Relaxed structures from a DFT study of iPrOH adsorbed on bare α-Al2O3(0001)

They can include metastable forms and reference structures, such as a clean host or a free molecule. Learned potentials proposed many of the starting structures, and made any amorphous part.

A slab (Al56C3H8O85), relaxed in r2SCAN+rVV10 with the first 35 atoms held:
152
Lattice="12.5758 0 0 -6.2879 10.891 0 0 0 28" pbc="T T F"
Al 0.001 0 5
Al 8.085 1.556 5
Al 3.594 3.112 5
Al -0.897 4.668 5
Al 7.187 6.224 5
Al 2.696 7.78 5
Al -1.796 9.335 5
O 11.002 0.59 5.137
O 1.299 1.069 5.137
O 3.871 1.453 5.137
O 6.511 2.146 5.137
O 9.383 2.625 5.137
O -0.621 3.009 5.137
O 2.019 3.702 5.137
O 4.892 4.181 5.137
O 7.464 4.565 5.137
O -2.472 5.258 5.137
O 0.401 5.737 5.137
O 2.972 6.121 5.137
O 5.612 6.814 5.137
O -4.091 7.293 5.137
O -1.519 7.677 5.137
O 1.121 8.369 5.137
O 3.994 8.848 5.137
O 6.565 9.233 5.137
O -3.37 9.925 5.137
O -0.498 10.404 5.137
O 2.074 10.789 5.137
Al 5.391 1.038 6.002
Al 0.899 2.594 6.002
Al 8.984 4.149 6.002
Al 4.492 5.705 6.002
Al 0.001 7.261 6.002
Al -4.49 8.817 6.002
Al 3.594 10.373 6.002
Al 2.694 0.52 6.284
Al 10.782 2.075 6.285
Al 6.289 3.631 6.283
Al 1.796 5.185 6.284
Al -2.694 6.742 6.283
Al 5.391 8.299 6.285
Al 0.9 9.854 6.283
O 4.278 0.061 7.282
O 6.792 0.562 7.283
O 9.594 0.934 7.283
O -0.216 1.618 7.278
O 2.302 2.115 7.278
O 5.102 2.493 7.283
O 7.868 3.172 7.284
O 10.379 3.674 7.277
O 0.611 4.048 7.278
O 3.383 4.734 7.277
O 5.894 5.229 7.283
O 8.694 5.602 7.282
O -1.113 6.286 7.281
O 1.405 6.786 7.284
O 4.204 7.158 7.284
O 6.971 7.838 7.283
O -3.088 8.338 7.284
O -0.287 8.714 7.284
O 2.48 9.397 7.283
O 4.997 9.896 7.284
O -4.777 10.262 7.277
Al 0.007 0.003 8.177
Al 8.088 1.556 8.18
Al 3.587 3.115 8.172
Al -0.899 4.662 8.172
Al 7.187 6.222 8.179
Al 2.698 7.782 8.18
Al -1.797 9.335 8.179
Al 5.389 1.04 8.575
Al 0.897 2.593 8.608
Al 8.984 4.147 8.582
Al 4.492 5.705 8.576
Al 0.001 7.259 8.576
Al -4.493 8.816 8.579
Al 3.599 10.376 8.584
O 8.377 0.104 9.48
O 11.176 0.478 9.484
O 1.113 0.955 9.453
O 3.887 1.659 9.475
O 6.677 2.03 9.487
O 9.198 2.534 9.485
O -0.626 3.225 9.456
O 2.209 3.599 9.453
O 4.706 4.099 9.491
O 7.475 4.77 9.48
O -2.305 5.144 9.479
O 0.216 5.65 9.477
O 2.99 6.321 9.492
O 5.78 6.696 9.484
O 8.299 7.201 9.483
O -1.502 7.882 9.483
O 1.291 8.251 9.487
O 3.807 8.757 9.48
O 6.582 9.433 9.486
O -3.2 9.809 9.482
O -0.684 10.319 9.485
Al 2.679 0.532 10.468
Al 10.806 2.08 10.487
Al 6.284 3.629 10.482
Al 1.786 5.164 10.474
Al -2.692 6.735 10.478
Al 5.392 8.305 10.48
Al 0.903 9.857 10.479
Al 0.008 0.025 10.763
Al 8.097 1.558 10.761
Al 3.568 3.105 10.751
Al -0.89 4.651 10.751
Al 7.186 6.22 10.762
Al 2.695 7.776 10.765
Al -1.801 9.34 10.762
O 6.972 0.449 11.622
O 9.614 1.143 11.627
O -0.371 1.546 11.62
O 2.441 2.002 11.582
O 5.096 2.698 11.627
O 7.682 3.078 11.627
O -2.014 3.559 11.631
O 0.623 4.229 11.593
O 3.182 4.623 11.648
O 6.067 5.111 11.625
O 8.706 5.807 11.625
O -1.296 6.181 11.619
O 1.575 6.662 11.63
O 4.216 7.366 11.624
O 6.783 7.742 11.624
O -2.914 8.223 11.622
O -0.277 8.925 11.621
O 2.299 9.304 11.625
O 5.177 9.79 11.624
O -4.766 10.476 11.631
O -2.205 10.864 11.625
Al 5.392 1.037 11.688
Al 8.984 4.147 11.738
Al 4.487 5.7 11.679
Al -0.003 7.261 11.693
Al -4.493 8.812 11.71
Al 3.6 10.374 11.745
Al 0.905 2.596 12.063
H 2.197 0.582 13.78
H 1.178 3.982 13.839
H 3.238 2.807 13.912
O 1.175 3.012 13.895
C 2.412 2.564 14.586
C 2.287 1.072 14.751
H 3.185 0.69 15.24
H 1.422 0.825 15.371
H 2.561 4.409 15.703
C 2.517 3.331 15.881
H 3.433 3.046 16.399
H 1.667 3.114 16.531

A slab (Al56C3H8O85), relaxed in r2SCAN+rVV10 with the first 35 atoms held:
152
Lattice="12.5758 0 0 -6.2879 10.891 0 0 0 28" pbc="T T F"
Al 0.001 0 5
Al 8.085 1.556 5
Al 3.594 3.112 5
Al -0.897 4.668 5
Al 7.187 6.224 5
Al 2.696 7.78 5
Al -1.796 9.335 5
O 11.002 0.59 5.137
O 1.299 1.069 5.137
O 3.871 1.453 5.137
O 6.511 2.146 5.137
O 9.383 2.625 5.137
O -0.621 3.009 5.137
O 2.019 3.702 5.137
O 4.892 4.181 5.137
O 7.464 4.565 5.137
O -2.472 5.258 5.137
O 0.401 5.737 5.137
O 2.972 6.121 5.137
O 5.612 6.814 5.137
O -4.091 7.293 5.137
O -1.519 7.677 5.137
O 1.121 8.369 5.137
O 3.994 8.848 5.137
O 6.565 9.233 5.137
O -3.37 9.925 5.137
O -0.498 10.404 5.137
O 2.074 10.789 5.137
Al 5.391 1.038 6.002
Al 0.899 2.594 6.002
Al 8.984 4.149 6.002
Al 4.492 5.705 6.002
Al 0.001 7.261 6.002
Al -4.49 8.817 6.002
Al 3.594 10.373 6.002
Al 2.695 0.521 6.284
Al 10.782 2.075 6.284
Al 6.288 3.631 6.284
Al 1.797 5.185 6.285
Al -2.694 6.742 6.284
Al 5.391 8.298 6.283
Al 0.899 9.854 6.283
O 4.278 0.06 7.284
O 6.793 0.56 7.285
O 9.592 0.935 7.283
O -0.217 1.617 7.278
O 2.303 2.116 7.278
O 5.103 2.49 7.282
O 7.868 3.174 7.284
O 10.379 3.675 7.277
O 0.612 4.047 7.278
O 3.383 4.734 7.277
O 5.896 5.23 7.282
O 8.694 5.603 7.283
O -1.115 6.284 7.284
O 1.402 6.785 7.282
O 4.204 7.16 7.284
O 6.972 7.841 7.282
O -3.088 8.339 7.284
O -0.287 8.713 7.283
O 2.481 9.397 7.284
O 4.997 9.896 7.282
O -4.777 10.263 7.277
Al 0.008 0.004 8.172
Al 8.084 1.558 8.18
Al 3.589 3.116 8.175
Al -0.897 4.661 8.176
Al 7.186 6.226 8.179
Al 2.694 7.778 8.179
Al -1.795 9.334 8.18
Al 5.387 1.039 8.579
Al 0.9 2.595 8.608
Al 8.983 4.151 8.577
Al 4.491 5.705 8.582
Al 0 7.256 8.581
Al -4.49 8.818 8.578
Al 3.597 10.373 8.573
O 8.383 0.102 9.488
O 11.17 0.473 9.477
O 1.117 0.956 9.452
O 3.886 1.658 9.481
O 6.682 2.029 9.482
O 9.199 2.539 9.487
O -0.628 3.228 9.451
O 2.209 3.596 9.457
O 4.71 4.093 9.481
O 7.479 4.771 9.485
O -2.31 5.141 9.489
O 0.215 5.645 9.48
O 2.986 6.328 9.484
O 5.784 6.7 9.481
O 8.3 7.205 9.483
O -1.505 7.883 9.481
O 1.292 8.254 9.48
O 3.81 8.764 9.487
O 6.585 9.435 9.486
O -3.204 9.81 9.49
O -0.684 10.315 9.484
Al 2.682 0.539 10.481
Al 10.804 2.083 10.471
Al 6.28 3.632 10.479
Al 1.789 5.163 10.483
Al -2.69 6.739 10.48
Al 5.393 8.304 10.48
Al 0.898 9.851 10.48
Al 0.011 0.026 10.749
Al 8.091 1.559 10.765
Al 3.573 3.11 10.758
Al -0.88 4.651 10.759
Al 7.184 6.226 10.762
Al 2.692 7.77 10.761
Al -1.799 9.339 10.763
O 6.968 0.448 11.623
O 9.615 1.148 11.629
O -0.376 1.555 11.578
O 2.454 2.011 11.61
O 5.105 2.7 11.621
O 7.681 3.082 11.624
O -2.012 3.558 11.64
O 0.629 4.222 11.606
O 3.191 4.634 11.631
O 6.066 5.117 11.625
O 8.705 5.815 11.624
O -1.295 6.181 11.623
O 1.575 6.663 11.626
O 4.216 7.368 11.625
O 6.784 7.75 11.625
O -2.913 8.226 11.625
O -0.278 8.918 11.624
O 2.292 9.298 11.621
O 5.179 9.797 11.623
O -4.773 10.487 11.643
O -2.202 10.863 11.629
Al 5.39 1.041 11.71
Al 8.983 4.154 11.686
Al 4.489 5.706 11.733
Al 0 7.256 11.733
Al -4.491 8.822 11.693
Al 3.593 10.372 11.672
Al 0.907 2.595 12.058
H -1.16 2.522 13.791
H 12.075 0.147 13.868
O 0.87 2.423 13.93
H 1.517 1.784 14.256
C -0.46 2.185 14.559
C 11.951 0.705 14.798
H 10.953 0.509 15.194
H 0.098 0.346 15.538
H -0.369 4.09 15.55
C -0.545 3.043 15.796
H -1.54 2.953 16.233
H 0.185 2.728 16.545

A slab (Al56C3H8O85), relaxed in r2SCAN+rVV10 with the first 35 atoms held:
152
Lattice="12.5758 0 0 -6.2879 10.891 0 0 0 28" pbc="T T F"
Al 0.001 0 5
Al 8.085 1.556 5
Al 3.594 3.112 5
Al -0.897 4.668 5
Al 7.187 6.224 5
Al 2.696 7.78 5
Al -1.796 9.335 5
O 11.002 0.59 5.137
O 1.299 1.069 5.137
O 3.871 1.453 5.137
O 6.511 2.146 5.137
O 9.383 2.625 5.137
O -0.621 3.009 5.137
O 2.019 3.702 5.137
O 4.892 4.181 5.137
O 7.464 4.565 5.137
O -2.472 5.258 5.137
O 0.401 5.737 5.137
O 2.972 6.121 5.137
O 5.612 6.814 5.137
O -4.091 7.293 5.137
O -1.519 7.677 5.137
O 1.121 8.369 5.137
O 3.994 8.848 5.137
O 6.565 9.233 5.137
O -3.37 9.925 5.137
O -0.498 10.404 5.137
O 2.074 10.789 5.137
Al 5.391 1.038 6.002
Al 0.899 2.594 6.002
Al 8.984 4.149 6.002
Al 4.492 5.705 6.002
Al 0.001 7.261 6.002
Al -4.49 8.817 6.002
Al 3.594 10.373 6.002
Al 2.695 0.521 6.285
Al 10.782 2.074 6.284
Al 6.288 3.631 6.284
Al 1.797 5.185 6.284
Al -2.694 6.742 6.283
Al 5.391 8.299 6.284
Al 0.898 9.854 6.283
O 4.277 0.063 7.283
O 6.792 0.56 7.283
O 9.591 0.935 7.284
O -0.217 1.617 7.278
O 2.302 2.116 7.278
O 5.102 2.491 7.284
O 7.869 3.174 7.284
O 10.379 3.675 7.277
O 0.612 4.048 7.278
O 3.384 4.734 7.277
O 5.897 5.23 7.283
O 8.695 5.602 7.283
O -1.115 6.284 7.282
O 1.403 6.786 7.282
O 4.205 7.16 7.284
O 6.972 7.84 7.282
O -3.086 8.339 7.284
O -0.288 8.713 7.283
O 2.479 9.397 7.284
O 4.995 9.896 7.281
O -4.777 10.263 7.277
Al 0.007 0.002 8.172
Al 8.082 1.557 8.18
Al 3.589 3.116 8.177
Al -0.897 4.661 8.172
Al 7.189 6.226 8.179
Al 2.696 7.779 8.179
Al -1.797 9.338 8.18
Al 5.385 1.041 8.584
Al 0.901 2.592 8.608
Al 8.984 4.149 8.576
Al 4.494 5.704 8.579
Al -0.001 7.259 8.575
Al -4.489 8.818 8.582
Al 3.596 10.374 8.576
O 8.38 0.104 9.487
O 11.17 0.474 9.477
O 1.115 0.957 9.456
O 3.88 1.661 9.484
O 6.683 2.031 9.48
O 9.201 2.541 9.492
O -0.627 3.225 9.452
O 2.211 3.598 9.453
O 4.71 4.096 9.486
O 7.481 4.769 9.484
O -2.308 5.138 9.491
O 0.214 5.649 9.475
O 2.988 6.327 9.482
O 5.785 6.699 9.483
O 8.302 7.201 9.48
O -1.502 7.879 9.487
O 1.288 8.251 9.484
O 3.807 8.761 9.483
O 6.58 9.435 9.479
O -3.199 9.811 9.485
O -0.684 10.314 9.48
Al 2.678 0.539 10.487
Al 10.805 2.076 10.473
Al 6.282 3.629 10.48
Al 1.794 5.166 10.467
Al -2.691 6.74 10.482
Al 5.396 8.304 10.477
Al 0.895 9.856 10.479
Al 0.011 0.016 10.75
Al 8.089 1.558 10.765
Al 3.568 3.107 10.763
Al -0.878 4.65 10.75
Al 7.191 6.226 10.762
Al 2.695 7.773 10.762
Al -1.803 9.345 10.761
O 6.963 0.451 11.625
O 9.613 1.145 11.63
O -0.38 1.537 11.593
O 2.44 2.018 11.621
O 5.103 2.7 11.624
O 7.684 3.08 11.624
O -2 3.556 11.649
O 0.641 4.225 11.58
O 3.193 4.638 11.631
O 6.074 5.115 11.624
O 8.711 5.811 11.624
O -1.29 6.177 11.626
O 1.576 6.662 11.625
O 4.218 7.368 11.622
O 6.789 7.748 11.625
O -2.913 8.226 11.627
O -0.28 8.926 11.621
O 2.292 9.301 11.62
O 5.178 9.79 11.619
O -4.769 10.479 11.631
O -2.203 10.867 11.627
Al 5.386 1.042 11.745
Al 8.991 4.148 11.678
Al 4.498 5.706 11.71
Al 0 7.263 11.686
Al -4.489 8.819 11.739
Al 3.595 10.37 11.693
Al 0.892 2.599 12.064
H -0.461 2.158 13.828
H 1.998 4.719 13.775
O 0.386 2.631 13.892
H -0.452 4.528 13.895
C 0.163 3.932 14.575
C 1.523 4.559 14.744
H 1.412 5.53 15.229
H 2.16 3.93 15.369
H -1.522 3.161 15.688
C -0.564 3.653 15.868
H -0.769 4.594 16.379
H 0.04 3.025 16.524
